Relaxed surfaces of YSi2 (P6/mmm)

Miller indices refer to the conventional cell with roughly a = 4.1 Å, c = 4.0 Å. A slab's termination, or an adsorbate's site, needn't be the most stable one. Unless it was free, the lattice is the bulk crystal's, which may come from another functional.

A (31-40) slab (22 Si and 11 Y atoms), relaxed in r2SCAN:
33
Lattice="4.0022 0 0 0 14.6589 0 0 0 26.3675" pbc="T T F"
Si 2.001 13.863 7.832
Y 0 11.802 8.573
Si 2.001 3.225 8.709
Si 2.001 9.531 8.927
Y 0 1.012 9.359
Si 2.001 7.24 9.52
Si 2.001 13.405 10.06
Y 0 4.954 10.172
Si 2.001 11.128 10.67
Si 2.001 2.738 10.915
Y 0 8.945 11.26
Si 2.001 0.484 11.638
Si 2.001 6.77 11.805
Y 0 12.904 12.313
Si 2.001 4.508 12.447
Si 2.001 10.718 12.94
Y 0 2.255 13.184
Si 2.001 8.452 13.427
Si 2.001 0.002 13.92
Y 0 6.265 14.054
Si 2.001 12.399 14.563
Si 2.001 4.027 14.73
Y 0 10.224 15.107
Si 2.001 1.772 15.453
Si 2.001 8.042 15.697
Y 0 14.216 16.196
Si 2.001 5.764 16.308
Si 2.001 11.929 16.848
Y 0 3.498 17.008
Si 2.001 9.639 17.441
Si 2.001 1.286 17.658
Y 0 7.368 17.795
Si 2.001 5.306 18.535

A (30-32) slab (22 Si and 11 Y atoms), relaxed in r2SCAN:
33
Lattice="4.0657 0 0 0 13.9194 0 0 0 25.4238" pbc="T T F"
Si 0 0.251 7.743
Si 0 9.803 7.7
Y 2.033 11.975 7.925
Si 2.033 8.935 8.515
Si 2.033 4.563 8.587
Y 0 6.79 8.871
Si 0 3.775 9.494
Y 2.033 1.515 9.62
Si 0 13.165 9.783
Si 2.033 8.068 10.744
Y 0 10.259 10.812
Si 2.033 12.524 10.773
Si 0 2.852 11.669
Y 2.033 5.132 11.712
Si 0 7.365 11.671
Si 2.033 2.157 12.548
Y 0 13.809 12.712
Si 2.033 11.542 12.876
Y 2.033 8.567 13.712
Si 0 6.334 13.753
Si 0 10.846 13.755
Y 0 3.44 14.612
Si 2.033 1.175 14.651
Si 2.033 5.63 14.68
Si 0 0.534 15.641
Y 2.033 12.184 15.804
Si 0 9.924 15.93
Y 0 6.909 16.553
Si 2.033 9.136 16.836
Si 2.033 4.764 16.909
Y 2.033 1.724 17.499
Si 0 3.896 17.723
Si 0 13.448 17.681

A (30-32) slab (44 Si and 22 Y atoms), relaxed in r2SCAN:
66
Lattice="4.0657 0 0 0 27.8389 0 0 0 26.4362" pbc="T T F"
Si 0 0.232 7.826
Si 0 23.716 7.762
Y 2.033 25.88 7.999
Si 2.033 18.527 8.634
Si 2.033 22.839 8.576
Si 2.033 4.529 8.67
Si 2.033 8.941 8.668
Y 0 6.735 8.884
Y 0 20.705 8.93
Si 0 17.631 9.435
Si 0 13.277 9.529
Si 0 3.744 9.559
Y 2.033 1.479 9.7
Y 2.033 15.501 9.811
Si 0 27.058 9.862
Si 2.033 12.482 10.429
Y 0 10.216 10.541
Si 2.033 7.941 10.712
Si 2.033 21.98 10.813
Y 0 24.155 10.883
Si 2.033 26.42 10.85
Si 0 2.801 11.723
Si 0 7.327 11.72
Si 0 16.808 11.694
Si 0 21.244 11.734
Y 2.033 5.064 11.784
Y 2.033 19.021 11.759
Si 2.033 2.134 12.622
Si 2.033 11.556 12.602
Si 2.033 16.076 12.611
Y 0 13.841 12.654
Y 0 27.705 12.789
Si 2.033 25.438 12.958
Si 0 10.866 13.479
Y 2.033 8.599 13.647
Si 0 6.331 13.815
Si 0 20.228 13.825
Y 2.033 22.463 13.783
Si 0 24.749 13.834
Si 2.033 1.138 14.717
Y 0 3.402 14.652
Si 2.033 5.664 14.713
Si 2.033 15.06 14.702
Y 0 17.284 14.677
Si 2.033 19.496 14.742
Si 0 9.884 15.586
Y 2.033 12.149 15.553
Si 0 14.324 15.623
Si 0 0.525 15.725
Y 2.033 26.088 15.895
Si 0 23.823 16.007
Si 2.033 9.246 16.574
Y 0 20.803 16.625
Y 0 6.986 16.736
Si 2.033 4.721 16.878
Si 2.033 23.028 16.907
Si 2.033 18.673 17.001
Y 2.033 15.6 17.506
Y 2.033 1.73 17.552
Si 0 3.936 17.766
Si 0 17.777 17.802
Si 0 27.363 17.768
Si 0 13.465 17.86
Y 0 10.424 18.437
Si 2.033 8.233 18.61
Si 2.033 12.588 18.674
